Relaxed structures from a DFT study of an O vacancy near the interface of SiO2 on the polar faces of GaN

They can include metastable forms and reference structures, such as a clean host or a free molecule. Learned potentials proposed many of the starting structures, and made any amorphous part.

A periodic cell (Ga79H6N75O72Si33, charge +1, net moment 1 μB), relaxed in r2SCAN:
265
Lattice="11.4786 0 0 -0.4415 11.4701 0 0.483 -0.349 25.1699" pbc="T T T"
N 2.301 8.89 0.421
N 3.266 5.816 0.636
N 8.504 7.131 0.596
N 9.391 4.175 0.729
N 0.147 6.507 0.695
N 5.463 8.056 0.735
N 4.515 11.155 0.688
N 1.825 0.502 0.788
N 10.224 1.146 0.811
N 0.991 3.486 0.799
N 6.254 4.89 0.751
N 10.667 9.572 0.788
N 7.582 10.331 0.802
N 7.164 1.93 0.908
N 4.08 2.744 0.938
Ga 8.022 5.401 1.336
Ga 1.892 7.098 1.255
Ga 10.273 7.732 1.292
Ga 4.046 9.361 1.264
Ga 0.99 10.124 1.29
Ga 3.621 0.931 1.383
Ga 0.48 1.715 1.436
Ga 8.954 2.427 1.442
Ga 2.75 4.051 1.367
Ga 11.13 4.769 1.358
Ga 5.011 6.225 1.382
Ga 7.243 8.502 1.412
Ga 9.365 10.864 1.436
Ga 6.704 0.133 1.46
Ga 5.842 3.201 1.533
N 1.897 7.063 3.233
N 4.081 9.327 3.236
N 3.638 0.912 3.336
N 2.75 4.005 3.313
N 11.138 4.74 3.309
N 8.048 5.488 3.296
N 4.984 6.268 3.311
N 10.251 7.779 3.259
N 7.195 8.533 3.327
N 0.999 10.087 3.25
N 6.731 0.13 3.379
N 0.54 1.689 3.362
N 8.934 2.438 3.38
N 5.846 3.2 3.437
N 9.38 10.842 3.363
Ga 3.206 5.782 3.945
Ga 0.124 6.529 3.916
Ga 2.324 8.832 3.933
Ga 10.722 9.554 3.938
Ga 1.868 0.394 3.958
Ga 10.264 1.163 4.013
Ga 7.173 1.918 4.029
Ga 4.053 2.705 4.001
Ga 0.988 3.48 3.969
Ga 9.377 4.236 3.978
Ga 6.301 5.001 4.006
Ga 8.514 7.252 3.975
Ga 5.402 8.055 3.952
Ga 7.622 10.321 4.005
Ga 4.509 11.098 3.98
N 1.875 0.387 5.905
N 4.062 2.702 5.944
N 0.991 3.461 5.902
N 9.368 4.241 5.918
N 6.294 5.004 5.94
N 3.222 5.766 5.886
N 0.124 6.524 5.877
N 8.502 7.274 5.921
N 5.415 8.053 5.908
N 2.336 8.836 5.887
N 10.734 9.564 5.887
N 7.625 10.326 5.941
N 4.528 11.098 5.929
N 10.274 1.159 5.953
N 7.162 1.921 5.953
Ga 8.933 2.449 6.548
Ga 11.147 4.73 6.534
Ga 1.902 7.043 6.51
Ga 10.27 7.795 6.547
Ga 6.741 0.133 6.583
Ga 3.631 0.901 6.56
Ga 0.58 1.678 6.566
Ga 5.843 3.219 6.571
Ga 2.736 3.999 6.561
Ga 8.049 5.503 6.609
Ga 4.973 6.273 6.589
Ga 7.181 8.545 6.589
Ga 4.099 9.316 6.583
Ga 1.001 10.087 6.578
Ga 9.408 10.82 6.56
N 1.929 7.044 8.433
N 6.759 0.135 8.532
N 3.636 0.901 8.506
N 0.601 1.667 8.518
N 8.919 2.448 8.469
N 5.838 3.224 8.511
N 2.713 4.009 8.497
N 11.141 4.711 8.473
N 4.985 6.27 8.545
N 10.264 7.796 8.494
N 7.195 8.552 8.545
N 4.123 9.314 8.549
N 9.433 10.807 8.501
N 8.03 5.502 8.564
N 1.012 10.09 8.55
Ga 10.266 1.169 9.027
Ga 0.16 6.517 9.007
Ga 7.161 1.945 9.144
Ga 4.043 2.726 9.075
Ga 9.373 4.214 9.139
Ga 4.539 11.13 9.137
Ga 1.902 0.395 9.236
Ga 0.973 3.455 9.196
Ga 3.21 5.769 9.19
Ga 8.513 7.278 9.208
Ga 5.456 8.026 9.219
Ga 2.332 8.794 9.15
Ga 10.747 9.539 9.22
Ga 7.671 10.338 9.178
Ga 6.261 4.981 9.255
N 10.235 1.179 10.899
N 0.23 6.517 10.869
N 3.988 2.756 10.957
N 7.129 1.953 11.089
N 9.36 4.2 11.074
N 3.227 5.761 11.111
N 2.375 8.795 11.094
N 7.743 10.363 11.119
N 4.537 11.148 11.117
N 0.903 3.423 11.215
N 8.514 7.262 11.18
N 5.487 8.05 11.234
N 1.931 0.402 11.286
N 6.217 4.953 11.264
N 10.794 9.481 11.256
Ga 4.128 9.339 11.496
Ga 11.11 4.838 11.61
Ga 6.803 0.156 11.71
Ga 0.434 1.566 11.721
Ga 8.925 2.412 11.677
Ga 5.722 3.115 11.737
Ga 10.353 7.587 11.681
Ga 9.541 10.903 11.686
Ga 3.75 1.044 11.751
Ga 2.719 3.994 11.804
Ga 8.021 5.443 11.78
Ga 1.896 6.997 11.796
Ga 7.278 8.611 11.89
Ga 1.1 10.031 11.926
Ga 4.915 6.268 11.97
O 10.639 6.039 13.058
O 10.986 0.333 13.185
O 4.898 2.03 13.211
H 2.735 3.928 13.328
H 1.689 6.94 13.306
O 6.672 -0.175 13.45
O 8.954 1.985 13.439
O 8.194 5.297 13.568
O 7.447 8.927 13.68
O 1.499 9.765 13.665
O 4.811 6.411 13.792
Si 9.618 5.572 14.248
Si 9.848 0.926 14.258
Si 7.112 10.344 14.401
O 8.535 11.11 14.747
Si 4.985 2.407 14.816
O 6.084 3.621 14.876
O 3.598 10.625 14.937
O 10.159 4.241 14.965
O 3.148 8.068 14.973
Si 2.409 9.505 14.955
Si 3.949 6.672 15.136
O 3.535 2.891 15.339
O 2.85 5.47 15.314
O 9.647 6.822 15.278
O 10.607 1.673 15.473
O 5.466 1.182 15.746
O 1.007 3.496 15.678
O 6.147 10.219 15.711
Si 10.92 3.2 15.934
Si 2.521 4.01 15.924
O 7.41 5.812 16.047
Si 4.783 11.058 15.962
Si 6.81 4.285 16.169
O 1.559 9.664 16.31
Si 8.553 6.924 16.449
O 4.82 6.764 16.544
O 7.932 3.256 16.706
O 8.209 8.498 16.682
O 10.512 9.867 16.858
O 5.659 4.418 17.311
O 10.384 3.344 17.475
O 2.657 4.108 17.51
Si 0.512 9.628 17.509
Si 9.039 9.634 17.502
O 4.281 10.764 17.476
O 8.107 10.944 17.693
Si 5.312 5.913 17.858
O 9.163 6.447 17.872
Si 8.855 3.177 18.046
O 0.605 8.199 18.29
O 0.879 10.822 18.563
O 6.644 6.412 18.693
O 8.629 1.793 18.835
Si 2.778 4.87 18.907
O 4.109 5.799 18.928
Si 4.894 -0.159 18.985
Si 8.023 0.306 18.994
O 9.419 9.196 19.027
O 8.383 4.333 19.091
Si 8.177 5.942 19.059
O 6.427 0.321 19.151
O 3.957 1.156 19.178
O 1.505 5.827 19.186
Si 1.06 7.329 19.577
O 2.885 3.655 19.952
O 4.066 10.106 20.034
Si 1.188 -0.145 20.101
Si 3.134 2.093 20.221
O 1.662 1.389 20.327
O 2.34 8.054 20.264
O 8.14 11.051 20.347
Si 9.432 10.082 20.39
O 8.657 6.578 20.46
O 11.293 7.181 20.622
O 10.701 11.074 20.571
Si 2.918 9.401 20.947
O 1.7 10.454 21.073
Si 9.831 7.334 21.278
O 4.075 2.172 21.541
O 9.451 8.903 21.492
O 5.377 0.038 22.488
O 3.336 8.995 22.493
Si 4.782 1.513 22.796
O 9.82 6.647 22.778
O 5.072 4.7 23.403
O 2.477 5.312 23.43
O 1.13 7.716 23.483
O 8.925 11.052 23.5
O 5.978 2.308 23.599
O 9.656 2.331 23.587
O 11.192 4.544 23.629
O 7.16 6.742 23.627
O 0.883 1.046 23.663
O 8.442 4.617 23.722
O 6.502 9.229 23.708
O 3.523 1.164 23.833
O 4.516 7.153 23.765
Si 2.31 8.753 23.761
O 1.624 10.221 23.833
Ga 0.828 5.952 23.895
Ga 10.583 0.856 24.012
Ga 6.654 4.068 23.98
Si 3.92 5.597 24.009
Si 8.758 6.934 23.98
O 8.961 8.553 24.013
Ga 5.713 11.019 24.014
Si 9.837 3.829 24.087
Si 2.194 0.312 24.194
Si 5.978 7.694 24.163
Si 8.113 9.886 24.207
H 1.44 3.111 24.946
H 11.116 9.225 24.935
H 7.625 1.584 25.054
H 4.672 2.402 25.096

A periodic cell (Ga79H6N75O72Si33, charge +2), relaxed in HSE06:
265
Lattice="11.4786 0 0 -0.4415 11.4701 0 0.483 -0.349 25.1699" pbc="T T T"
N 2.237 8.881 0.476
N 3.219 5.797 0.629
N 8.438 7.1 0.588
N 4.395 11.061 0.563
N 9.336 4.152 0.725
N 0.096 6.492 0.665
N 5.403 8.011 0.732
N 1.749 0.472 0.75
N 10.149 1.12 0.764
N 7.078 1.875 0.84
N 0.931 3.464 0.781
N 6.214 4.865 0.755
N 10.586 9.545 0.777
N 7.487 10.289 0.753
N 4.006 2.704 0.904
Ga 3.544 0.892 1.343
Ga 1.831 7.056 1.276
Ga 10.206 7.701 1.28
Ga 3.994 9.301 1.315
Ga 0.895 10.113 1.318
Ga 6.595 0.087 1.369
Ga 0.407 1.693 1.405
Ga 8.868 2.389 1.408
Ga 2.691 4.02 1.357
Ga 11.08 4.75 1.355
Ga 7.978 5.382 1.361
Ga 4.959 6.186 1.395
Ga 7.189 8.458 1.398
Ga 9.277 10.844 1.407
Ga 5.777 3.157 1.502
N 1.844 7.034 3.232
N 10.198 7.752 3.242
N 4.028 9.293 3.245
N 6.652 0.096 3.299
N 3.584 0.875 3.291
N 0.481 1.662 3.328
N 8.871 2.408 3.341
N 2.698 3.977 3.294
N 11.086 4.717 3.295
N 7.997 5.461 3.299
N 4.932 6.237 3.309
N 7.141 8.504 3.307
N 0.938 10.063 3.252
N 9.313 10.818 3.328
N 5.79 3.17 3.402
Ga 1.812 0.376 3.946
Ga 3.155 5.749 3.947
Ga 0.067 6.504 3.918
Ga 2.264 8.805 3.939
Ga 10.653 9.531 3.929
Ga 10.205 1.137 3.989
Ga 7.111 1.881 3.994
Ga 4.002 2.673 3.98
Ga 0.935 3.452 3.955
Ga 9.325 4.202 3.967
Ga 6.248 4.964 4.002
Ga 8.464 7.229 3.973
Ga 5.358 8.021 3.96
Ga 7.553 10.3 3.973
Ga 4.453 11.075 3.972
N 1.833 0.367 5.885
N 10.228 1.135 5.924
N 7.116 1.892 5.916
N 4.02 2.674 5.918
N 0.95 3.438 5.881
N 9.325 4.214 5.899
N 6.25 4.976 5.928
N 3.179 5.74 5.878
N 0.08 6.503 5.868
N 8.459 7.253 5.908
N 5.372 8.028 5.903
N 2.292 8.813 5.879
N 10.684 9.543 5.868
N 7.574 10.307 5.908
N 4.484 11.076 5.91
Ga 0.534 1.656 6.549
Ga 8.886 2.424 6.528
Ga 11.104 4.704 6.522
Ga 1.862 7.018 6.505
Ga 10.226 7.775 6.542
Ga 9.359 10.8 6.543
Ga 6.698 0.112 6.571
Ga 3.589 0.88 6.553
Ga 5.801 3.19 6.558
Ga 2.696 3.971 6.552
Ga 8.007 5.479 6.597
Ga 4.933 6.245 6.588
Ga 7.141 8.527 6.58
Ga 4.056 9.295 6.579
Ga 0.954 10.067 6.565
N 8.884 2.429 8.445
N 1.902 7.024 8.421
N 6.726 0.119 8.514
N 3.605 0.882 8.495
N 0.566 1.647 8.493
N 5.807 3.203 8.495
N 2.684 3.986 8.485
N 11.11 4.691 8.454
N 7.999 5.486 8.546
N 4.955 6.249 8.537
N 10.232 7.78 8.483
N 7.164 8.536 8.529
N 4.091 9.298 8.539
N 0.977 10.071 8.529
N 9.399 10.787 8.479
Ga 10.232 1.151 9.007
Ga 0.13 6.498 8.988
Ga 7.131 1.928 9.135
Ga 4.016 2.707 9.072
Ga 9.341 4.198 9.12
Ga 2.297 8.777 9.138
Ga 4.511 11.114 9.129
Ga 1.866 0.375 9.217
Ga 0.942 3.434 9.181
Ga 6.236 4.959 9.247
Ga 3.181 5.748 9.184
Ga 8.48 7.261 9.2
Ga 5.429 8.007 9.209
Ga 10.718 9.524 9.211
Ga 7.64 10.321 9.166
N 0.211 6.504 10.844
N 10.212 1.164 10.875
N 3.974 2.739 10.957
N 7.111 1.942 11.075
N 9.339 4.193 11.051
N 3.21 5.744 11.107
N 2.35 8.787 11.077
N 7.724 10.355 11.103
N 4.519 11.133 11.116
N 0.88 3.407 11.191
N 6.209 4.936 11.25
N 8.493 7.255 11.17
N 5.469 8.043 11.219
N 1.908 0.388 11.254
N 10.781 9.471 11.255
Ga 4.103 9.319 11.475
Ga 11.09 4.825 11.581
Ga 6.788 0.148 11.701
Ga 3.718 1.024 11.71
Ga 0.414 1.553 11.702
Ga 8.911 2.403 11.654
Ga 5.709 3.104 11.747
Ga 10.336 7.573 11.66
Ga 9.526 10.895 11.666
Ga 2.693 3.976 11.799
Ga 8.011 5.433 11.781
Ga 1.874 6.986 11.776
Ga 4.909 6.252 11.948
Ga 7.262 8.61 11.887
Ga 1.093 10.025 11.935
O 10.642 6.039 13.022
O 11.018 0.366 13.149
O 4.915 2.107 13.243
H 2.682 3.892 13.33
H 1.661 6.969 13.293
O 9.012 2.032 13.422
O 6.71 -0.119 13.453
O 8.222 5.305 13.569
O 7.451 8.977 13.667
O 1.604 9.837 13.667
O 4.867 6.387 13.769
Si 9.9 0.97 14.234
Si 9.648 5.585 14.236
Si 7.155 10.399 14.393
O 8.592 11.148 14.712
Si 5.034 2.468 14.848
O 6.159 3.654 14.918
O 3.262 8.107 14.894
O 10.219 4.278 14.967
Si 2.498 9.528 14.957
O 3.661 10.663 15.016
Si 4.029 6.701 15.11
O 9.703 6.852 15.245
O 2.901 5.537 15.32
O 10.677 1.715 15.439
O 3.612 2.982 15.419
O 1.075 3.542 15.698
O 6.23 10.295 15.732
O 5.501 1.235 15.776
Si 10.989 3.235 15.924
Si 2.57 4.093 15.961
Si 4.859 11.113 16.005
O 7.503 5.845 16.075
Si 6.892 4.321 16.197
O 1.674 9.591 16.339
O 4.917 6.81 16.51
Si 8.653 6.958 16.451
O 8.005 3.294 16.748
O 8.344 8.537 16.707
O 10.679 9.849 16.961
O 5.749 4.48 17.34
O 10.467 3.373 17.469
O 2.652 4.27 17.549
O 4.407 10.814 17.543
Si 0.69 9.639 17.583
Si 9.183 9.644 17.55
O 8.29 10.981 17.735
Si 5.434 5.995 17.835
O 9.286 6.48 17.864
Si 8.952 3.229 18.065
O 0.852 8.284 18.479
O 1.084 10.875 18.585
O 6.77 6.486 18.675
O 8.746 1.85 18.868
O 4.24 5.916 18.918
Si 5.068 -0.119 19.04
Si 8.195 0.349 19.024
Si 2.931 4.965 18.953
O 8.497 4.392 19.112
Si 8.295 6.001 19.053
O 9.526 9.197 19.081
O 6.602 0.323 19.198
O 4.143 1.188 19.288
O 1.711 5.917 19.418
Si 1.235 7.406 19.778
O 3.139 3.717 19.945
Si 1.345 -0.05 20.096
O 4.25 10.149 20.131
Si 3.272 2.158 20.249
O 1.773 1.501 20.271
Si 9.587 10.113 20.414
O 8.332 11.12 20.38
O 8.771 6.655 20.451
O 2.461 8.158 20.59
O 10.883 11.077 20.575
O 11.415 7.228 20.736
Si 3.072 9.564 21.058
O 1.902 10.652 21.14
Si 9.924 7.382 21.319
O 9.599 8.963 21.547
O 4.086 2.196 21.654
O 5.695 0.16 22.498
Si 4.889 1.518 22.83
O 9.856 6.652 22.795
O 3.523 9.332 22.764
O 5.075 4.797 23.373
O 2.457 5.191 23.439
O 1.324 7.617 23.392
O 8.707 11.072 23.549
O 0.821 0.994 23.631
O 9.569 2.365 23.575
O 11.186 4.503 23.627
O 7.065 6.714 23.587
O 5.943 2.412 23.678
O 6.381 9.252 23.745
O 3.601 0.835 23.765
O 8.469 4.772 23.767
O 4.414 7.19 23.771
Ga 4.869 10.489 23.788
Ga 0.834 5.902 23.878
Si 8.691 6.774 23.945
Si 2.305 8.74 23.883
O 1.458 10.123 23.851
Ga 10.477 0.852 23.976
Ga 6.621 4.155 24
Si 3.871 5.59 24.007
O 8.82 8.446 23.956
Si 9.82 3.845 24.101
Si 2.118 0.23 24.158
Si 5.915 7.657 24.173
Si 8.047 9.788 24.183
H 1.378 3.108 24.93
H 11.061 9.216 24.927
H 7.513 1.573 24.989
H 4.634 2.393 25.069

A periodic cell (Ga79H6N75O72Si33, charge +1, net moment 1 μB), relaxed in HSE06:
265
Lattice="11.4786 0 0 -0.4415 11.4701 0 0.483 -0.349 25.1699" pbc="T T T"
N 2.294 8.883 0.491
N 8.499 7.139 0.603
N 9.392 4.185 0.744
N 3.272 5.827 0.651
N 0.15 6.51 0.715
N 4.503 11.151 0.745
N 1.825 0.502 0.786
N 10.215 1.155 0.801
N 0.99 3.492 0.808
N 6.261 4.9 0.769
N 5.463 8.062 0.769
N 10.661 9.579 0.794
N 7.572 10.333 0.792
N 7.149 1.919 0.872
N 4.069 2.743 0.94
Ga 1.888 7.101 1.289
Ga 10.27 7.737 1.296
Ga 4.035 9.357 1.323
Ga 0.983 10.124 1.305
Ga 6.682 0.133 1.435
Ga 3.616 0.934 1.407
Ga 0.475 1.715 1.427
Ga 8.933 2.427 1.427
Ga 2.75 4.057 1.372
Ga 11.133 4.774 1.375
Ga 8.026 5.416 1.357
Ga 5.014 6.231 1.401
Ga 7.245 8.505 1.421
Ga 9.354 10.873 1.43
Ga 5.837 3.194 1.518
N 2.747 4.008 3.318
N 11.134 4.742 3.32
N 8.046 5.492 3.309
N 4.981 6.269 3.326
N 1.893 7.061 3.259
N 10.248 7.782 3.265
N 7.194 8.536 3.335
N 4.076 9.321 3.278
N 0.994 10.091 3.264
N 6.727 0.131 3.366
N 3.629 0.916 3.354
N 0.533 1.691 3.355
N 8.924 2.44 3.368
N 5.842 3.201 3.426
N 9.374 10.846 3.357
Ga 0.118 6.531 3.926
Ga 10.714 9.559 3.94
Ga 1.858 0.399 3.965
Ga 10.256 1.167 4.004
Ga 7.165 1.917 4.021
Ga 4.052 2.709 4.003
Ga 0.985 3.48 3.97
Ga 9.372 4.234 3.978
Ga 6.297 4.998 4.008
Ga 3.203 5.782 3.958
Ga 8.513 7.257 3.982
Ga 5.404 8.054 3.969
Ga 2.315 8.833 3.952
Ga 7.615 10.328 4
Ga 4.508 11.102 3.984
N 1.868 0.39 5.909
N 10.268 1.161 5.945
N 7.157 1.923 5.946
N 4.06 2.705 5.945
N 0.987 3.462 5.902
N 9.364 4.24 5.917
N 6.29 5.004 5.941
N 3.218 5.767 5.895
N 0.118 6.526 5.885
N 8.498 7.276 5.925
N 5.413 8.053 5.92
N 2.329 8.837 5.901
N 10.727 9.566 5.888
N 7.62 10.329 5.938
N 4.525 11.1 5.933
Ga 8.927 2.45 6.541
Ga 11.142 4.73 6.533
Ga 1.897 7.042 6.515
Ga 10.265 7.797 6.549
Ga 6.738 0.136 6.579
Ga 3.627 0.904 6.557
Ga 0.573 1.68 6.563
Ga 5.84 3.22 6.569
Ga 2.732 3.999 6.561
Ga 8.044 5.503 6.606
Ga 4.97 6.271 6.592
Ga 7.179 8.548 6.59
Ga 4.095 9.318 6.586
Ga 0.993 10.09 6.579
Ga 9.402 10.824 6.554
N 1.924 7.043 8.435
N 6.755 0.138 8.526
N 3.631 0.902 8.503
N 0.595 1.668 8.513
N 8.914 2.449 8.461
N 5.834 3.226 8.508
N 2.707 4.009 8.496
N 11.136 4.711 8.47
N 4.981 6.269 8.545
N 10.259 7.798 8.495
N 7.191 8.553 8.544
N 1.005 10.092 8.548
N 9.428 10.808 8.494
N 8.025 5.503 8.56
N 4.119 9.315 8.551
Ga 10.261 1.17 9.017
Ga 0.154 6.516 9.003
Ga 7.158 1.946 9.135
Ga 4.039 2.727 9.068
Ga 9.367 4.216 9.131
Ga 2.325 8.795 9.144
Ga 4.535 11.134 9.127
Ga 1.896 0.396 9.229
Ga 0.967 3.455 9.192
Ga 3.206 5.769 9.187
Ga 8.508 7.278 9.204
Ga 5.453 8.024 9.215
Ga 10.742 9.541 9.215
Ga 7.667 10.34 9.169
Ga 6.257 4.982 9.254
N 10.231 1.18 10.888
N 3.984 2.757 10.949
N 0.221 6.517 10.865
N 7.125 1.955 11.078
N 9.355 4.202 11.063
N 3.224 5.761 11.107
N 2.371 8.798 11.086
N 7.741 10.367 11.108
N 4.532 11.15 11.107
N 0.894 3.423 11.207
N 8.509 7.263 11.175
N 5.481 8.051 11.229
N 10.789 9.483 11.25
N 1.927 0.403 11.276
N 6.213 4.955 11.263
Ga 4.124 9.34 11.473
Ga 11.102 4.838 11.602
Ga 6.799 0.158 11.694
Ga 3.744 1.045 11.731
Ga 0.431 1.567 11.708
Ga 8.922 2.413 11.661
Ga 5.718 3.116 11.725
Ga 10.347 7.59 11.671
Ga 9.539 10.906 11.672
Ga 2.711 3.994 11.794
Ga 8.02 5.443 11.777
Ga 1.89 6.998 11.783
Ga 7.273 8.617 11.876
Ga 1.096 10.032 11.92
Ga 4.907 6.268 11.97
O 10.632 6.038 13.051
O 10.992 0.351 13.165
O 4.891 2.048 13.2
H 2.719 3.924 13.324
H 1.677 6.941 13.298
O 6.677 -0.161 13.434
O 8.972 2.001 13.424
O 8.204 5.283 13.563
O 7.442 8.944 13.661
O 1.507 9.756 13.655
O 4.775 6.406 13.794
Si 9.857 0.939 14.24
Si 9.621 5.568 14.246
Si 7.117 10.36 14.379
O 8.543 11.121 14.713
Si 4.976 2.406 14.807
O 6.077 3.614 14.889
Si 2.404 9.489 14.949
O 3.612 10.585 14.922
O 10.177 4.252 14.974
O 3.113 8.041 14.993
Si 3.93 6.657 15.147
O 3.527 2.882 15.334
O 9.633 6.819 15.273
O 2.845 5.449 15.352
O 10.608 1.679 15.46
O 5.447 1.171 15.722
O 1.007 3.486 15.713
O 6.164 10.233 15.694
Si 10.918 3.198 15.942
Si 4.787 11.049 15.94
Si 2.521 3.987 15.953
O 7.396 5.811 16.044
Si 6.802 4.285 16.175
O 1.557 9.676 16.299
Si 8.542 6.915 16.447
O 4.811 6.757 16.549
O 7.927 3.268 16.718
O 8.208 8.487 16.694
O 10.513 9.842 16.835
O 5.656 4.416 17.316
O 10.374 3.33 17.479
O 2.675 4.052 17.54
Si 0.509 9.612 17.491
Si 9.049 9.626 17.495
O 4.291 10.76 17.455
O 8.131 10.943 17.687
Si 5.306 5.908 17.86
O 9.151 6.428 17.863
Si 8.848 3.178 18.054
O 0.613 8.171 18.252
O 0.858 10.81 18.545
O 6.638 6.403 18.696
O 8.615 1.792 18.835
Si 2.793 4.829 18.928
O 4.106 5.782 18.93
Si 4.909 -0.166 18.959
Si 8.035 0.297 18.986
O 9.449 9.206 19.017
O 6.443 0.283 19.139
O 8.387 4.332 19.107
Si 8.171 5.939 19.058
O 3.999 1.162 19.161
O 1.505 5.779 19.181
Si 1.058 7.29 19.535
O 2.94 3.631 19.994
O 4.051 10.109 20.007
Si 1.194 -0.152 20.081
Si 3.201 2.066 20.247
O 2.354 8.012 20.192
O 1.73 1.355 20.343
O 8.156 11.048 20.335
O 8.656 6.603 20.443
Si 9.454 10.095 20.374
O 11.297 7.171 20.588
O 10.702 11.112 20.555
Si 2.895 9.365 20.873
O 1.664 10.386 21.029
Si 9.842 7.344 21.257
O 9.493 8.92 21.477
O 4.168 2.09 21.554
O 3.345 8.974 22.409
O 5.664 0.1 22.616
O 9.823 6.655 22.748
Si 4.92 1.508 22.834
O 5.117 4.815 23.391
O 2.508 5.291 23.451
O 1.237 7.706 23.507
O 6 2.429 23.63
O 9.665 2.392 23.588
O 7.134 6.788 23.631
O 8.791 11.111 23.569
O 0.88 1.006 23.675
O 11.217 4.577 23.653
O 3.599 1.061 23.811
O 8.491 4.751 23.779
O 4.496 7.216 23.806
Si 2.408 8.755 23.784
O 6.53 9.302 23.789
O 1.667 10.202 23.825
Ga 0.877 5.964 23.922
Ga 4.844 10.433 23.938
Ga 10.551 0.877 24.007
Ga 6.667 4.154 23.999
Si 3.934 5.635 24.028
Si 8.751 6.868 23.965
O 8.978 8.515 23.998
Si 9.864 3.878 24.114
Si 2.211 0.294 24.191
Si 5.977 7.742 24.206
Si 8.133 9.831 24.214
H 11.129 9.225 24.944
H 7.575 1.589 25.021
H 1.438 3.129 24.957
H 4.665 2.396 25.1
